Relaxed structures from a DFT study of a free-standing (001) film of 4 cation layers cut from tetragonal (P42/nmc) ZrO2; indexed on a 3.6 × 3.6 × 5.2 Å cell, bare

They can include metastable forms, forms that only their symmetry keeps from distorting, and reference structures, such as a clean host or a free molecule. Many lattices were held, and may come from another functional. Learned potentials proposed many of the starting structures, and made any amorphous part.

A film (16 O and 8 Zr atoms), relaxed in r2SCAN+rVV10:
24
Lattice="5.0837 0 0 0 5.0837 0 0 0 23.8" pbc="T T F"
O 1.268 1.271 6.993
O 3.81 3.813 6.993
Zr 2.538 0.002 7.929
Zr 5.08 2.543 7.929
O 3.814 1.267 8.858
O 1.272 3.809 8.858
O 1.274 1.266 9.617
O 3.816 3.808 9.617
Zr 2.54 2.541 10.58
Zr 5.082 5.083 10.58
O 3.816 1.275 11.558
O 1.274 3.817 11.558
O 1.274 1.275 12.242
O 3.816 3.817 12.242
Zr 5.081 2.541 13.22
Zr 2.54 5.082 13.22
O 3.81 1.272 14.183
O 1.268 3.813 14.183
O 1.268 1.271 14.942
O 3.81 3.813 14.942
Zr 2.542 2.54 15.871
Zr 0 5.081 15.872
O 3.812 1.269 16.807
O 1.27 3.811 16.807
